Relaxed structures from a DFT study of a Si dangling bond (backed by three Si, a centre of the Pb family) near the interface of SiO2 on Si0.75Ge0.25(110) strained to Si

They can include metastable forms and reference structures, such as a clean host or a free molecule. Learned potentials proposed many of the starting structures, and made any amorphous part.

A periodic cell (Ge24H5O73Si128, net moment 1 μB), relaxed in HSE06:
230
Lattice="10.8886 0 0 0 11.5491 0 -0.1192 0.8476 31.2664" pbc="T T T"
Si 1.519 0.321 0.628
Si 7.924 2.167 0.648
Si 1.508 4.096 0.556
Si 7.953 6.081 0.636
Si 2.866 6.037 0.684
Si 1.48 7.904 0.664
Si 2.908 2.209 0.786
Si 6.699 8.041 0.85
Si 2.718 9.88 0.778
Si 8.062 9.94 0.809
Si 6.618 0.218 0.862
Si 6.675 4.138 0.855
Si 0.008 0.303 2.505
Si 9.491 2.201 2.464
Si 0.01 4.123 2.457
Si 9.485 6.025 2.468
Ge 0.01 7.952 2.575
Si 9.54 9.93 2.615
Si 4.028 6.049 2.72
Si 3.999 9.909 2.716
Si 5.352 0.253 2.8
Si 4.05 2.183 2.8
Ge 5.403 4.127 2.831
Ge 5.397 7.993 2.811
Si 1.236 0.269 4.541
Si 8.162 2.195 4.472
Si 1.28 4.164 4.488
Si 8.203 6.044 4.5
Si 6.788 0.292 4.628
Ge 2.607 2.201 4.649
Si 2.665 6.049 4.605
Si 1.299 7.946 4.612
Ge 8.189 9.906 4.602
Si 6.862 4.131 4.673
Si 6.83 7.945 4.683
Ge 2.646 9.904 4.657
Si 10.853 0.243 6.509
Ge 9.468 2.169 6.482
Ge -0.02 4.152 6.496
Si 4.082 6.044 6.503
Si 9.499 6.091 6.466
Si 5.46 0.258 6.566
Ge 4.076 2.209 6.592
Si 5.47 4.146 6.561
Si -0.024 7.982 6.551
Si 5.435 7.972 6.576
Si 4.087 9.899 6.578
Si 9.514 9.89 6.581
Ge 8.124 6.064 8.422
Ge 1.347 0.267 8.47
Si 6.793 0.267 8.491
Si 2.702 2.222 8.532
Si 8.126 2.19 8.468
Si 1.336 4.107 8.48
Si 6.775 4.102 8.494
Ge 2.718 6.052 8.471
Si 1.339 7.999 8.475
Si 6.749 8.008 8.527
Si 2.74 9.873 8.508
Si 8.146 9.899 8.495
Si 9.49 2.188 10.39
Si -0.01 4.085 10.407
Si 4.079 6.089 10.427
Ge 9.547 6.064 10.395
Si 0.02 8.023 10.428
Si 9.514 9.901 10.409
Si -0.035 11.821 10.434
Ge 5.405 11.815 10.444
Si 4.011 2.203 10.464
Ge 5.417 4.125 10.457
Si 5.431 7.989 10.479
Si 4.037 9.861 10.473
Si 8.134 2.194 12.315
Si 1.321 4.102 12.346
Ge 2.676 6.068 12.348
Si 2.678 2.188 12.39
Si 6.784 4.094 12.409
Ge 8.137 6.054 12.381
Si 1.308 8.025 12.402
Si 6.745 7.994 12.434
Si 2.709 9.902 12.417
Ge 8.164 9.9 12.382
Si 1.346 11.805 12.351
Si 6.778 11.837 12.399
Ge 9.525 2.219 14.244
Si 4.058 2.172 14.294
Si 5.425 4.072 14.321
Si 0.013 4.155 14.291
Ge 4.103 6.069 14.327
Si 9.535 6.066 14.302
Si -0.025 7.983 14.348
Ge 0.019 11.78 14.34
Si 5.42 11.827 14.317
Si 5.428 8.038 14.392
Si 4.033 9.922 14.385
Si 9.487 9.864 14.371
Si 1.464 4.1 16.145
Si 2.782 2.169 16.25
Ge 8.078 6.059 16.187
Si 6.757 11.828 16.246
Ge 8.204 2.195 16.262
Si 6.744 4.091 16.25
Si 2.731 6.037 16.261
Si 8.079 9.911 16.255
Si 1.359 11.851 16.325
Ge 1.306 7.975 16.359
Si 6.691 8.023 16.387
Si 2.712 9.925 16.369
Si 9.52 5.94 18.043
Si 0.196 4.2 18.062
Si 4.121 2.181 18.196
Si 9.675 2.331 18.168
Si 5.452 4.106 18.217
Si 4.042 5.985 18.197
Si 10.657 7.979 18.242
Si 9.411 9.979 18.164
Si -0.029 11.818 18.248
Si 5.454 11.797 18.201
Si 5.283 7.948 18.365
Si 4 9.979 18.372
O 8.605 5.5 19.345
H 3.199 2.175 19.369
O 8.646 2.754 19.384
O 1.047 4.345 19.48
O 6.432 11.731 19.524
O 6.398 4.098 19.572
O 3.118 5.967 19.555
O 8.533 10.127 19.554
O 0.859 11.595 19.614
O 3.127 10.29 19.747
O 6.087 7.684 19.799
Si 7.972 4.126 19.924
Si 1.917 5.34 20.422
Si 0.285 7.931 20.519
Si 7.425 10.87 20.457
Si 1.773 10.661 20.57
O 1.028 6.561 20.988
O 1.082 9.264 20.98
H 9.86 7.961 21.185
Si 6.112 8.2 21.325
O 6.655 9.721 21.293
O 8.269 4.134 21.485
O 8.074 11.905 21.511
O 2.498 4.522 21.674
O 1.954 11.472 21.945
O 4.637 8.232 22.006
O 6.992 7.228 22.295
O 3.077 2.111 22.579
O 4.946 3.974 22.573
Si 3.35 3.693 22.736
Si 8.719 4.604 22.94
Si 7.697 0.836 23.007
O 6.607 2.016 23.017
O 9.18 6.163 23.012
Si 2.072 0.986 23.152
O 9.953 3.717 23.452
Si 8.103 7.279 23.49
O 0.697 1.691 23.635
Si 6.079 3.419 23.6
Si 4.455 8.351 23.611
O 8.424 8.87 23.664
O 9.029 1.273 23.779
O 7.359 4.387 23.811
O 7.017 11.162 23.778
O 3.225 9.306 23.981
Si 10.202 2.292 24.18
O 4.109 6.885 24.221
O 2.937 4.059 24.267
O 5.834 8.919 24.252
Si 7.236 9.716 24.412
O 2.679 11.792 24.459
H 0.395 9.206 24.834
O 0.803 10.07 24.835
O 5.341 3.282 25.043
Si 2.398 10.281 24.972
O 7.836 6.854 25.052
Si 3.896 3.81 25.556
O 10.114 2.543 25.786
Si 3.603 6.709 25.752
O 1.999 6.959 25.858
O 7.603 9.938 25.967
O 10.289 7.158 26.142
O 9.07 4.889 26.341
O 4.004 5.244 26.304
Si 8.81 6.481 26.293
O 3.265 2.699 26.524
O 2.885 10.041 26.502
H 6.67 12.265 26.489
O 4.359 7.85 26.596
Si 0.807 7.042 26.942
Si 9.466 3.449 26.96
Si 6.78 10.898 26.995
O 5.326 10.267 27.198
Si 4.077 9.283 27.29
O 8.137 2.817 27.645
O 8.129 7.035 27.645
O 1.384 1.324 27.806
O 0.884 5.779 27.914
O 1.015 8.319 27.893
Si 2.658 2.298 27.951
O 10.489 3.603 28.206
O 7.503 10.892 28.438
O 9.885 12.039 28.575
O 2.183 3.646 28.715
O 9.702 9.442 28.736
O 3.747 1.505 28.849
Si 0.801 4.473 28.831
O 7.339 4.962 28.933
O 3.854 8.906 28.851
Si 7.456 3.368 29.009
Si 7.415 6.558 29.005
Si 0.56 12.13 28.974
O 5.95 2.818 29.108
O 5.923 7.181 29.103
Si 0.378 9.199 29.068
O 1.136 10.626 29.123
Si 8.947 10.825 29.105
Si 4.798 2.066 29.936
Si 4.756 8.012 29.862
O 8.317 2.949 30.328
O 8.312 6.971 30.302
O 0.689 1.323 30.408
O 0.562 4.861 30.382
O 0.51 8.538 30.532
O 3.777 6.992 30.656
O 8.844 10.915 30.707
O 5.479 0.898 30.819
O 3.999 3.065 30.923
O 5.48 9.023 30.891
H 5.574 5.029 31.012

A periodic cell (Ge24H5O73Si128, charge -1), relaxed in HSE06:
230
Lattice="10.8886 0 0 0 11.5491 0 -0.1192 0.8476 31.2664" pbc="T T T"
Si 2.955 9.889 0.493
Si 1.569 0.215 0.649
Si 1.529 4.101 0.568
Si 7.93 2.164 0.675
Si 2.846 6.079 0.702
Si 7.962 6.086 0.663
Si 1.545 8.023 0.678
Si 2.883 2.171 0.796
Si 8.066 9.941 0.837
Si 6.625 0.221 0.877
Si 6.685 4.139 0.867
Si 6.706 8.042 0.869
Si 0.023 0.3 2.491
Si 9.506 2.195 2.476
Si 0.016 4.122 2.463
Si 9.505 6.033 2.479
Ge 0.033 7.958 2.555
Si 3.905 9.916 2.622
Si 9.554 9.929 2.632
Si 4.029 6.057 2.724
Si 5.313 0.221 2.79
Si 4.05 2.178 2.797
Ge 5.394 4.128 2.835
Ge 5.355 8.034 2.802
Si 1.231 0.26 4.539
Si 8.149 2.194 4.466
Si 1.286 4.164 4.489
Si 8.194 6.051 4.492
Si 6.77 0.289 4.608
Ge 2.603 2.194 4.645
Si 2.66 6.056 4.606
Si 1.295 7.957 4.61
Ge 2.658 9.905 4.631
Ge 8.179 9.908 4.6
Si 6.858 4.134 4.672
Si 6.812 7.952 4.662
Si 10.846 0.244 6.503
Ge 9.459 2.167 6.476
Ge 10.86 4.153 6.488
Si 4.078 6.047 6.501
Si 9.492 6.096 6.459
Si 10.86 7.983 6.546
Si 5.454 0.256 6.558
Ge 4.071 2.207 6.587
Si 5.463 4.147 6.557
Si 5.43 7.977 6.567
Si 4.076 9.9 6.568
Si 9.507 9.89 6.578
Ge 8.118 6.066 8.416
Ge 1.342 0.266 8.464
Si 6.788 0.268 8.484
Si 2.696 2.223 8.528
Si 8.121 2.191 8.464
Si 1.328 4.108 8.474
Si 6.769 4.103 8.49
Ge 2.711 6.053 8.467
Si 1.332 8.001 8.472
Si 6.742 8.01 8.52
Si 2.739 9.873 8.503
Si 8.141 9.9 8.493
Si 9.484 2.189 10.387
Si -0.015 4.086 10.403
Si 4.072 6.09 10.423
Ge 9.541 6.065 10.39
Si 0.015 8.025 10.426
Si 9.509 9.903 10.407
Si -0.038 11.822 10.43
Ge 5.4 11.816 10.438
Si 4.004 2.204 10.461
Ge 5.411 4.126 10.454
Si 5.426 7.99 10.475
Si 4.029 9.862 10.471
Si 8.129 2.195 12.312
Si 1.315 4.103 12.344
Ge 2.671 6.069 12.345
Si 1.341 11.805 12.349
Si 2.673 2.189 12.388
Si 6.779 4.095 12.406
Ge 8.133 6.056 12.378
Si 1.303 8.027 12.401
Si 6.739 7.995 12.431
Si 2.706 9.902 12.417
Ge 8.159 9.902 12.381
Si 6.771 11.838 12.395
Ge 9.52 2.22 14.242
Si 4.053 2.173 14.293
Si 5.421 4.073 14.32
Si 0.009 4.157 14.29
Ge 4.097 6.071 14.325
Si 9.529 6.067 14.301
Si -0.03 7.984 14.348
Ge 0.015 11.781 14.338
Si 5.416 11.828 14.316
Si 5.424 8.039 14.391
Si 4.029 9.923 14.386
Si 9.481 9.865 14.371
Si 1.459 4.101 16.145
Si 6.739 4.092 16.249
Ge 8.073 6.06 16.188
Si 6.753 11.829 16.246
Si 2.779 2.17 16.25
Ge 8.2 2.196 16.261
Si 2.728 6.038 16.262
Si 8.075 9.911 16.256
Si 1.355 11.851 16.324
Ge 1.302 7.975 16.359
Si 6.685 8.025 16.388
Si 2.71 9.926 16.372
Si 9.514 5.94 18.044
Si 0.191 4.2 18.059
Si 4.119 2.182 18.197
Si 9.67 2.332 18.166
Si 5.45 4.107 18.217
Si 4.038 5.985 18.197
Si 10.653 7.979 18.243
Si 9.407 9.981 18.163
Si -0.031 11.818 18.245
Si 5.453 11.797 18.203
Si 5.281 7.948 18.368
Si 3.996 9.981 18.376
H 3.2 2.177 19.372
O 8.644 2.753 19.386
O 8.606 5.498 19.351
O 1.041 4.346 19.48
O 6.43 11.731 19.528
O 6.396 4.098 19.572
O 3.115 5.966 19.556
O 8.535 10.133 19.558
O 0.854 11.596 19.614
O 6.087 7.682 19.801
O 3.125 10.295 19.753
Si 7.97 4.124 19.927
Si 1.913 5.339 20.421
Si 0.281 7.931 20.519
Si 7.425 10.872 20.461
Si 1.768 10.663 20.572
O 1.025 6.561 20.988
O 1.079 9.264 20.977
H 9.857 7.959 21.188
Si 6.114 8.197 21.329
O 6.657 9.719 21.292
O 8.263 4.129 21.489
O 8.071 11.907 21.516
O 2.493 4.518 21.671
O 1.941 11.474 21.947
O 4.638 8.231 22.004
O 6.994 7.224 22.296
O 3.064 2.109 22.582
O 4.938 3.965 22.57
Si 3.342 3.691 22.739
Si 8.71 4.599 22.946
Si 7.692 0.831 23.016
O 6.601 2.012 23.023
O 9.176 6.155 23.011
Si 2.061 0.984 23.16
O 9.941 3.709 23.458
Si 8.103 7.274 23.497
O 0.686 1.689 23.643
Si 6.068 3.414 23.604
Si 4.453 8.348 23.611
O 8.425 8.865 23.661
O 9.021 1.266 23.791
O 7.346 4.385 23.811
O 7.01 11.153 23.775
O 3.233 9.315 23.975
Si 10.193 2.289 24.197
O 4.093 6.881 24.209
O 5.839 8.906 24.246
O 2.928 4.064 24.264
Si 7.237 9.709 24.415
O 2.672 11.787 24.46
O 0.806 10.064 24.828
O 5.325 3.276 25.042
H 0.382 9.216 24.955
Si 2.399 10.275 24.98
O 7.844 6.85 25.057
Si 3.882 3.81 25.56
Si 3.601 6.713 25.749
O 10.106 2.544 25.798
O 2.001 6.968 25.867
O 7.61 9.933 25.964
O 10.293 7.156 26.146
O 4.003 5.248 26.297
Si 8.813 6.481 26.309
O 9.07 4.887 26.353
O 3.237 2.705 26.519
O 2.889 10.028 26.503
H 6.697 12.261 26.491
O 4.378 7.857 26.563
Si 9.464 3.448 26.983
Si 0.808 7.037 26.957
Si 6.793 10.895 27.002
O 5.332 10.274 27.176
Si 4.093 9.278 27.288
O 8.136 2.81 27.659
O 8.131 7.046 27.652
O 1.381 1.336 27.825
O 0.887 5.758 27.903
O 1.009 8.303 27.914
Si 2.66 2.3 27.964
O 10.491 3.6 28.222
O 7.514 10.877 28.439
O 9.886 12.038 28.594
O 2.192 3.651 28.726
O 3.778 1.518 28.825
Si 0.806 4.469 28.849
O 3.88 8.877 28.836
O 9.707 9.437 28.757
O 7.419 4.965 28.947
Si 7.459 3.369 29.028
Si 7.422 6.561 29.019
Si 0.565 12.13 28.997
O 5.928 2.889 29.098
O 5.905 7.122 29.084
Si 0.386 9.198 29.093
O 1.142 10.624 29.079
Si 8.952 10.82 29.126
Si 4.812 2.079 29.934
Si 4.774 7.994 29.866
O 8.301 2.92 30.345
O 8.298 7.004 30.317
O 0.694 1.296 30.437
O 0.57 4.873 30.391
O 0.534 8.57 30.562
O 3.787 7.009 30.684
O 8.835 10.913 30.723
O 5.574 0.933 30.77
O 5.575 8.994 30.839
O 3.99 3.035 30.939
H 5.589 5.027 31.019

A periodic cell (Ge48H11O146Si256, charge +1), relaxed in HSE06:
461
Lattice="10.8886 11.5491 0 -10.8886 11.5491 0 -0.1192 0.8476 31.2664" pbc="T T T"
Si 1.502 4.071 0.546
Si 1.499 15.665 0.545
Si -2.922 6.079 0.625
Si 1.462 7.833 0.642
Si -9.397 11.866 0.636
Si 1.503 11.927 0.62
Si -2.953 13.722 0.64
Si 7.921 13.711 0.644
Si -2.938 17.639 0.632
Si 2.886 5.993 0.674
Si -8.161 9.882 0.719
Si 2.862 17.6 0.679
Si 1.458 19.457 0.66
Si -4.179 8.035 0.839
Si 6.684 8.047 0.846
Si -2.825 9.941 0.796
Si 8.053 9.942 0.804
Si -7.985 13.74 0.787
Si 2.925 13.798 0.782
Si -4.209 15.691 0.849
Si 6.682 15.688 0.85
Si -4.258 11.777 0.857
Si 6.604 11.763 0.865
Si 2.502 9.87 1.048
Si -0.003 0.304 2.513
Si -1.405 2.197 2.464
Si 0.016 4.114 2.456
Si -1.39 6.016 2.453
Si 0.004 11.851 2.538
Si -1.389 13.768 2.456
Si 0.013 15.688 2.456
Si -1.408 17.587 2.466
Ge 0.012 7.972 2.608
Si -1.361 9.936 2.612
Ge 0.01 19.508 2.576
Si -1.36 21.478 2.615
Si 4.026 6.037 2.722
Si -6.9 9.907 2.702
Si 4.022 17.603 2.715
Ge -5.493 7.998 2.795
Ge 5.406 7.966 2.82
Si 4.034 9.902 2.778
Si -5.54 11.797 2.787
Si 5.353 11.825 2.81
Si -6.842 13.727 2.799
Si 4.046 13.744 2.807
Ge -5.481 15.665 2.825
Ge 5.407 15.688 2.824
Si 1.278 4.154 4.491
Si -2.678 6.055 4.493
Si -9.659 11.817 4.545
Si -2.723 13.742 4.468
Si 8.161 13.748 4.473
Si 1.276 15.726 4.49
Si -2.684 17.594 4.501
Si 2.667 6.035 4.61
Si 1.308 7.934 4.633
Ge -8.244 9.905 4.643
Ge -2.705 9.909 4.607
Ge 8.188 9.909 4.606
Si -4.104 11.844 4.617
Si 1.239 11.835 4.562
Si 6.789 11.843 4.64
Si 2.666 17.606 4.606
Si 1.295 19.499 4.615
Si -4.063 7.947 4.672
Si 6.833 7.947 4.698
Ge 2.624 9.907 4.706
Ge -8.28 13.745 4.652
Ge 2.607 13.768 4.657
Si -4.026 15.682 4.67
Si 6.864 15.685 4.668
Si -0.037 0.243 6.513
Ge -1.423 2.167 6.485
Ge -0.022 4.15 6.498
Si 4.084 6.039 6.508
Si -1.392 6.088 6.466
Si -0.041 11.797 6.524
Ge -1.424 13.724 6.483
Ge -0.022 15.706 6.499
Si -1.392 17.644 6.47
Si 4.081 17.598 6.503
Si -5.453 7.975 6.571
Si -0.031 7.98 6.563
Si 5.436 7.966 6.587
Si -6.803 9.902 6.565
Si -1.375 9.892 6.582
Si 4.103 9.902 6.599
Si -5.427 11.808 6.561
Si 5.463 11.817 6.576
Ge -6.812 13.756 6.594
Ge 4.08 13.766 6.598
Si -5.415 15.691 6.561
Si 5.475 15.705 6.559
Si -0.026 19.533 6.554
Si -1.376 21.44 6.586
Ge -2.766 6.067 8.424
Ge -2.765 17.614 8.427
Si 1.335 4.107 8.482
Ge 2.718 6.05 8.475
Si -4.141 8.011 8.523
Si 1.341 7.998 8.481
Si 6.75 8.009 8.536
Si -8.147 9.876 8.5
Si -2.743 9.901 8.497
Si 2.736 9.876 8.517
Si 8.145 9.9 8.499
Ge -9.542 11.817 8.473
Si -4.096 11.817 8.489
Ge 1.349 11.822 8.479
Si 6.795 11.819 8.501
Si -2.764 13.74 8.471
Si 8.126 13.743 8.472
Si -8.186 13.771 8.534
Si 2.703 13.778 8.536
Si -4.114 15.653 8.496
Si 1.336 15.662 8.482
Si 6.775 15.654 8.496
Ge 2.718 17.606 8.473
Si 1.339 19.551 8.476
Si -1.398 2.19 10.392
Si -0.01 4.086 10.408
Ge -1.341 6.065 10.397
Si 4.079 6.089 10.431
Si 0.019 8.024 10.432
Si -1.374 9.903 10.41
Ge -5.483 11.815 10.443
Si -0.036 11.823 10.44
Ge 5.404 11.817 10.45
Si -1.398 13.74 10.391
Si -0.01 15.636 10.409
Ge -1.34 17.615 10.399
Si 4.079 17.64 10.428
Si 0.02 19.575 10.429
Si -1.375 21.452 10.412
Si -0.035 23.37 10.436
Si -5.457 7.99 10.477
Si 5.43 7.988 10.485
Si -6.853 9.863 10.468
Si 4.037 9.863 10.479
Si -6.878 13.752 10.465
Si 4.011 13.755 10.468
Ge -5.472 15.674 10.46
Ge 5.416 15.677 10.459
Si 1.321 4.103 12.347
Si -2.755 13.744 12.316
Si 8.134 13.744 12.316
Si 1.321 15.653 12.348
Ge 2.677 17.619 12.35
Ge -2.752 6.057 12.381
Ge 2.676 6.068 12.351
Si -4.143 7.996 12.431
Si 1.309 8.025 12.405
Si 6.746 7.996 12.437
Si -8.179 9.903 12.413
Ge -2.725 9.903 12.384
Si 2.707 9.903 12.421
Ge 8.163 9.903 12.386
Si -9.542 11.806 12.353
Si -4.111 11.839 12.398
Si 1.346 11.807 12.356
Si 6.778 11.839 12.403
Si -8.211 13.737 12.391
Si 2.677 13.739 12.392
Si -4.104 15.645 12.41
Si 6.785 15.645 12.41
Ge -2.752 17.606 12.383
Si 1.309 19.575 12.403
Ge -1.363 2.218 14.244
Ge -1.364 13.769 14.245
Si 0.012 4.156 14.29
Si -1.354 6.067 14.302
Ge 4.104 6.069 14.328
Si -0.025 7.982 14.349
Si -5.468 11.828 14.317
Ge 0.018 11.783 14.344
Si 5.419 11.828 14.32
Si -6.83 13.722 14.294
Si 4.058 13.722 14.295
Si -5.464 15.622 14.322
Si 5.425 15.622 14.322
Si 0.012 15.706 14.291
Si -1.354 17.616 14.303
Ge 4.103 17.618 14.327
Si -0.024 19.532 14.349
Ge 0.02 23.331 14.342
Si -5.46 8.038 14.389
Si 5.428 8.038 14.393
Si -6.854 9.923 14.381
Si -1.4 9.865 14.372
Si 4.034 9.923 14.387
Si -1.4 21.414 14.373
Si 1.463 4.101 16.144
Si 1.463 15.651 16.145
Ge -2.81 6.059 16.187
Si -4.129 11.828 16.244
Si 6.759 11.828 16.246
Si -8.106 13.721 16.25
Ge -2.811 17.608 16.189
Si 2.73 6.038 16.262
Si -2.811 9.91 16.253
Si 8.078 9.91 16.254
Si -9.527 11.852 16.325
Si 1.361 11.853 16.328
Ge -2.684 13.745 16.263
Si 2.782 13.722 16.251
Ge 8.204 13.744 16.262
Si -4.144 15.64 16.251
Si 6.745 15.64 16.251
Si 2.731 17.587 16.262
Si -4.197 8.022 16.384
Ge 1.306 7.974 16.36
Si 6.691 8.022 16.388
Si -8.177 9.926 16.364
Si 2.71 9.927 16.369
Ge 1.306 19.523 16.359
Si -1.368 5.94 18.042
Si -1.368 17.49 18.044
Si 0.195 4.2 18.061
Si 0.195 15.75 18.062
Si -1.212 2.331 18.167
Si 4.042 5.984 18.197
Si -0.231 7.979 18.243
Si -1.478 9.979 18.162
Si -5.434 11.797 18.199
Si -0.029 11.818 18.25
Si 5.453 11.797 18.2
Si -6.767 13.73 18.196
Si 4.121 13.731 18.197
Si -1.213 13.881 18.17
Si -5.438 15.655 18.217
Si 5.452 15.655 18.218
Si 4.043 17.533 18.198
Si -0.231 19.528 18.244
Si -1.478 21.527 18.162
Si -0.028 23.366 18.248
Si -5.605 7.947 18.361
Si 5.281 7.948 18.365
Si -6.888 9.978 18.367
Si 3.998 9.979 18.372
O -2.283 5.498 19.343
O -2.283 17.05 19.345
H -7.69 13.721 19.368
H 3.198 13.723 19.369
O -2.244 14.303 19.384
O 8.644 14.3 19.38
O 1.049 4.345 19.478
O -4.457 11.73 19.521
O 6.431 11.731 19.522
O 1.049 15.894 19.479
O 3.118 5.967 19.555
O -2.356 10.126 19.552
O 8.531 10.124 19.552
O -10.03 11.593 19.614
O 0.856 11.593 19.617
O -4.491 15.649 19.571
O 6.398 15.647 19.573
O 3.12 17.514 19.557
O -7.762 10.287 19.741
O 3.125 10.289 19.747
O -4.798 7.687 19.792
O 6.084 7.685 19.799
Si -2.916 4.124 19.922
Si -2.917 15.676 19.924
Si 1.918 5.339 20.421
Si 1.918 16.888 20.422
Si 0.286 7.93 20.52
Si -3.463 10.87 20.454
Si 7.425 10.87 20.454
Si 0.287 19.48 20.521
Si -9.113 10.659 20.568
Si 1.772 10.659 20.572
O 1.028 6.559 20.989
O 1.083 9.262 20.984
O 1.029 18.109 20.989
O 1.085 20.812 20.982
H -1.029 7.96 21.184
H -1.027 19.51 21.187
Si -4.775 8.2 21.319
Si 6.11 8.202 21.324
O -4.232 9.722 21.292
O 6.654 9.723 21.293
O -2.613 4.13 21.482
O -2.814 11.906 21.508
O 8.076 11.905 21.507
O -2.622 15.686 21.486
O 2.5 4.519 21.671
O 2.496 16.069 21.675
O -8.926 11.47 21.941
O 1.954 11.469 21.948
O -6.251 8.23 21.999
O 4.636 8.234 22.008
O -3.896 7.226 22.289
O -3.9 18.779 22.296
O -7.804 13.659 22.58
O 3.08 13.658 22.579
O -5.94 15.526 22.574
O 4.945 15.525 22.572
Si -7.535 15.242 22.734
Si 3.351 15.24 22.735
Si -2.165 4.602 22.936
Si -2.17 16.155 22.939
O -1.705 6.161 23.009
Si -3.19 12.385 23.003
Si 7.698 12.386 23.001
O -4.281 13.564 23.016
O 6.608 13.566 23.011
O -1.71 17.714 23.014
Si -8.81 12.533 23.148
Si 2.074 12.534 23.152
O -0.932 15.27 23.45
O -0.93 3.718 23.453
Si -2.786 7.276 23.484
Si -2.788 18.831 23.489
O 0.702 1.688 23.628
Si -6.434 8.348 23.602
Si 4.455 8.351 23.611
O 0.7 13.241 23.638
Si -4.807 14.967 23.599
Si 6.082 14.968 23.595
O -2.463 8.865 23.664
O -2.467 20.421 23.665
O -3.526 4.386 23.806
O -3.867 11.162 23.778
O 7.017 11.166 23.776
O -1.858 12.824 23.775
O 9.03 12.822 23.773
O -3.526 15.933 23.815
O -7.665 9.301 23.974
O 3.219 9.299 23.983
Si -0.681 2.288 24.172
O 4.117 6.885 24.226
O -5.056 8.919 24.245
Si -0.685 13.844 24.175
O 4.108 18.431 24.213
O 2.938 4.06 24.265
O 5.83 8.926 24.257
O 2.938 15.604 24.268
Si -3.652 9.713 24.406
Si 7.234 9.72 24.41
O -8.206 11.789 24.458
O 2.68 11.791 24.462
H 0.411 9.197 24.729
O 0.801 10.062 24.847
H 0.402 20.75 24.776
O 0.803 21.616 24.835
O -3.056 6.848 25.045
Si -8.491 10.278 24.965
Si 2.396 10.28 24.97
O -5.547 14.828 25.043
O 5.347 14.832 25.041
O -3.055 18.408 25.051
Si -6.992 15.356 25.552
Si 3.903 15.36 25.552
Si 3.608 18.259 25.745
O -0.767 2.532 25.781
Si 3.603 6.703 25.752
O -0.777 14.095 25.783
O 1.998 6.952 25.851
O 2.006 18.515 25.861
O -3.292 9.934 25.965
O 7.597 9.944 25.968
O -0.602 7.142 26.14
O -0.596 18.711 26.136
O -1.828 4.873 26.333
O 4.003 5.239 26.306
Si -2.083 6.467 26.282
O -1.819 16.447 26.343
O 4.006 16.794 26.302
Si -2.076 18.039 26.288
O -8.003 10.036 26.497
O 2.883 10.045 26.504
H -4.22 12.267 26.478
H 6.641 12.265 26.483
O -7.629 14.244 26.519
O 3.277 14.249 26.529
O 4.348 7.842 26.61
O -6.517 7.851 26.583
Si -1.42 3.438 26.949
Si 0.806 7.036 26.931
Si 0.808 18.6 26.937
Si -4.112 10.901 26.986
Si 6.769 10.901 26.992
Si -1.425 15.005 26.951
O -5.565 10.274 27.204
O 5.324 10.256 27.216
Si -6.808 9.28 27.279
Si 4.069 9.28 27.291
O -2.761 7.016 27.638
O 8.146 14.347 27.644
O -2.755 14.378 27.641
O -2.752 18.6 27.642
O -9.499 12.863 27.814
O 1.39 12.867 27.802
O 0.892 5.782 27.918
O 1.013 8.317 27.883
Si -8.227 13.841 27.947
Si 2.659 13.85 27.948
O 0.886 17.335 27.911
O 1.006 19.873 27.896
O -0.398 3.602 28.197
O -0.4 15.152 28.2
O -3.387 10.902 28.431
O 7.494 10.91 28.436
O -0.998 12.038 28.568
O 9.882 12.043 28.574
O 2.184 3.639 28.715
O -1.19 9.445 28.726
O 2.178 15.193 28.716
O -1.201 20.996 28.735
Si 0.803 4.468 28.822
O -7.028 8.89 28.84
O -7.13 13.056 28.842
Si 0.798 16.026 28.821
O -3.544 4.939 28.939
O 3.839 8.91 28.859
O 3.736 13.054 28.861
O -3.537 16.532 28.942
Si -3.476 6.536 28.993
Si 0.372 9.197 29.049
Si -10.334 12.132 28.98
Si 0.563 12.124 28.961
Si -3.433 14.936 29.001
Si 7.47 14.894 29.008
Si -3.461 18.128 29.003
O -4.973 7.143 29.089
O 5.937 7.21 29.114
O 1.138 10.621 29.141
Si -1.946 10.829 29.095
Si 8.938 10.833 29.099
O 5.968 14.331 29.121
O -4.947 14.408 29.1
Si 0.362 20.746 29.07
O 1.121 22.173 29.151
Si -6.125 7.995 29.845
Si 4.749 8.016 29.859
Si -6.081 13.627 29.924
Si 4.794 13.611 29.94
O -2.579 6.963 30.29
O -2.574 14.504 30.319
O 8.328 14.481 30.332
O -2.569 18.541 30.304
O 0.558 4.853 30.376
O -10.214 12.883 30.411
O 0.693 12.865 30.403
O 0.556 16.407 30.376
O 0.497 8.527 30.519
O 0.486 20.073 30.532
O 3.776 6.974 30.639
O -2.035 10.917 30.699
O 8.831 10.923 30.704
O 3.778 18.546 30.658
H -7.331 10.751 30.85
O -5.367 12.469 30.794
O -5.372 9 30.861
O 5.427 9.031 30.92
O 5.425 12.434 30.852
O -6.893 14.6 30.928
O 4.003 14.635 30.914
H -5.31 16.569 31.005
H 5.583 16.594 31.005
